Relaxed crystal structures

BaYMn2O6 (C2/m), relaxed in r2SCAN:
{"group": "C2/m", "cell": {"a": 7.816, "b": 7.658, "c": 7.687, "beta": 90.45}, "sites": [["Ba", "4i", 0.2476, 0, 0.496], ["Y", "4i", 0.2343, 0, 0.9944], ["Mn", "8j", 0.0008, 0.2507, 0.2418], ["O", "4g", 0, 0.1987, 0], ["O", "4h", 0, 0.2672, 0.5], ["O", "4i", 0.0248, 0, 0.7439], ["O", "4i", 0.4749, 0, 0.8047], ["O", "8j", 0.2484, 0.2729, 0.7839]]}

BaYMn2O5 (P4/mmm), relaxed in r2SCAN:
{"group": "P4/mmm", "cell": {"a": 3.925, "c": 7.503}, "sites": [["Ba", "1a", 0, 0, 0], ["Y", "1b", 0, 0, 0.5], ["Mn", "2h", 0.5, 0.5, 0.2693], ["O", "1c", 0.5, 0.5, 0], ["O", "4i", 0, 0.5, 0.3123]]}

Mn3O4 (I41/amd), relaxed in r2SCAN:
{"group": "I4_1/amd", "origin": 2, "cell": {"a": 6.195, "c": 7.985}, "sites": [["Mn", "4a", 0, 0.75, 0.125], ["Mn", "8d", 0, 0, 0.5], ["O", "16h", 0, 0.0223, 0.2635]]}

Mn6O7 (P-1), relaxed in r2SCAN:
{"group": "P-1", "cell": {"a": 5.228, "b": 5.258, "c": 5.408, "alpha": 103.3, "beta": 94.49, "gamma": 99.49}, "sites": [["Mn", "2i", 0.0961, 0.6439, 0.7648], ["Mn", "2i", 0.2259, 0.9326, 0.3555], ["Mn", "2i", 0.3525, 0.2303, 0.9385], ["O", "1a", 0, 0, 0], ["O", "2i", 0.104, 0.2518, 0.5638], ["O", "2i", 0.2706, 0.5919, 0.1243], ["O", "2i", 0.4492, 0.884, 0.7208]]}

YMn2O4 (P21/m), relaxed in r2SCAN:
{"group": "P2_1/m", "cell": {"a": 3.233, "b": 9.811, "c": 5.26, "beta": 93.76}, "sites": [["Y", "2e", 0.0267, 0.25, 0.2177], ["Mn", "4f", 0.4615, 0.0648, 0.7581], ["O", "2a", 0, 0, 0], ["O", "2e", 0.4784, 0.25, 0.9003], ["O", "4f", 0.4448, 0.6159, 0.6024]]}

YMn2O4 (I41/a), relaxed in r2SCAN:
{"group": "I4_1/a", "origin": 2, "cell": {"a": 5.664, "c": 9.718}, "sites": [["Y", "4b", 0, 0.25, 0.625], ["Mn", "8c", 0, 0, 0], ["O", "16f", 0.2939, 0.0971, 0.0751]]}

YMn3O6 (Pmc21), relaxed in r2SCAN:
{"group": "Pmc2_1", "cell": {"a": 7.455, "b": 5.195, "c": 5.338}, "sites": [["Y", "2a", 0, 0.7334, 0.065], ["Mn", "2b", 0.5, 0.7517, 0.9632], ["Mn", "4c", 0.2597, 0.2474, 0.0067], ["O", "2a", 0, 0.8441, 0.4823], ["O", "2b", 0.5, 0.6433, 0.5597], ["O", "4c", 0.196, 0.4553, 0.2979], ["O", "4c", 0.2999, 0.0679, 0.6879]]}

Mn2O3 (Im-3), relaxed in r2SCAN:
{"group": "Im-3", "cell": {"a": 7.336}, "sites": [["Mn", "2a", 0, 0, 0], ["Mn", "6b", 0, 0.5, 0.5], ["Mn", "8c", 0.25, 0.25, 0.25], ["O", "24g", 0, 0.1775, 0.3078]]}

YMn3O5 (P21/m), relaxed in r2SCAN:
{"group": "P2_1/m", "cell": {"a": 3.16, "b": 12.504, "c": 5.251, "beta": 103.91}, "sites": [["Y", "2e", 0.4367, 0.25, 0.9441], ["Mn", "2a", 0, 0, 0], ["Mn", "4f", 0.2841, 0.6057, 0.5363], ["O", "2e", 0.8038, 0.25, 0.6393], ["O", "4f", 0.0508, 0.1392, 0.1603], ["O", "4f", 0.3209, 0.0509, 0.7372]]}
